Relaxed crystal structures

Ba5(AsO4)3Cl (P63/m), relaxed in r2SCAN:
{"group": "P6_3/m", "cell": {"a": 10.588, "c": 7.753}, "sites": [["Ba", "4f", "1/3", "2/3", 0.0017], ["Ba", "6h", 0.0114, 0.2568, 0.25], ["As", "6h", 0.407, 0.3716, 0.25], ["O", "6h", 0.148, 0.6667, 0.25], ["O", "6h", 0.53, 0.1222, 0.25], ["O", "12i", 0.0938, 0.3564, 0.5739], ["Cl", "2b", 0, 0, 0]]}

BaAc2PtO5 (P4/mbm), relaxed in r2SCAN:
{"group": "P4/mbm", "cell": {"a": 7.13, "c": 5.987}, "sites": [["Ba", "2a", 0, 0, 0], ["Ac", "4h", 0.1747, 0.6747, 0.5], ["Pt", "2d", 0, 0.5, 0], ["O", "2b", 0, 0, 0.5], ["O", "8k", 0.3595, 0.8595, 0.241]]}

BaSrIn2O5 (P4/mmm), relaxed in r2SCAN:
{"group": "P4/mmm", "cell": {"a": 4.173, "c": 8.035}, "sites": [["Ba", "1a", 0, 0, 0], ["Sr", "1b", 0, 0, 0.5], ["In", "2h", 0.5, 0.5, 0.2579], ["O", "1c", 0.5, 0.5, 0], ["O", "4i", 0, 0.5, 0.2985]]}

BaAc2PdO5 (P4/mbm), relaxed in r2SCAN:
{"group": "P4/mbm", "cell": {"a": 7.108, "c": 5.992}, "sites": [["Ba", "2a", 0, 0, 0], ["Ac", "4h", 0.1742, 0.6742, 0.5], ["Pd", "2d", 0, 0.5, 0], ["O", "2b", 0, 0, 0.5], ["O", "8k", 0.3595, 0.8595, 0.2398]]}

BaAc2AgO5 (P4/mbm), relaxed in r2SCAN:
{"group": "P4/mbm", "cell": {"a": 7.105, "c": 6.196}, "sites": [["Ba", "2a", 0, 0, 0], ["Ac", "4h", 0.1726, 0.6726, 0.5], ["Ag", "2d", 0, 0.5, 0], ["O", "2b", 0, 0, 0.5], ["O", "8k", 0.353, 0.853, 0.2449]]}

BaAc2CdO5 (I4/mcm), relaxed in r2SCAN:
{"group": "I4/mcm", "cell": {"a": 7.157, "c": 12.363}, "sites": [["Ba", "4a", 0, 0, 0.25], ["Ac", "8h", 0.173, 0.673, 0], ["Cd", "4b", 0, 0.5, 0.25], ["O", "4c", 0, 0, 0], ["O", "16l", 0.3471, 0.8471, 0.1298]]}

BaAc2PtO5 (Pnma), relaxed in r2SCAN:
{"group": "Pnma", "cell": {"a": 12.706, "b": 6.082, "c": 8.547}, "sites": [["Ba", "4c", 0.9508, 0.25, 0.8666], ["Ac", "4c", 0.2671, 0.25, 0.079], ["Ac", "4c", 0.0692, 0.25, 0.3829], ["Pt", "4c", 0.6874, 0.25, 0.7785], ["O", "8d", 0.4193, 0.9798, 0.1423], ["O", "8d", 0.212, 0.5223, 0.3109], ["O", "4c", 0.0754, 0.25, 0.0923]]}

BaAc2PtO5 (C2/m), relaxed in r2SCAN:
{"group": "C2/m", "cell": {"a": 13.002, "b": 3.972, "c": 6.489, "beta": 103.85}, "sites": [["Ba", "2d", 0, 0.5, 0.5], ["Ac", "4i", 0.2978, 0, 0.777], ["Pt", "2a", 0, 0, 0], ["O", "2b", 0, 0.5, 0], ["O", "4i", 0.1542, 0, 0.9683], ["O", "4i", 0.149, 0, 0.4619]]}
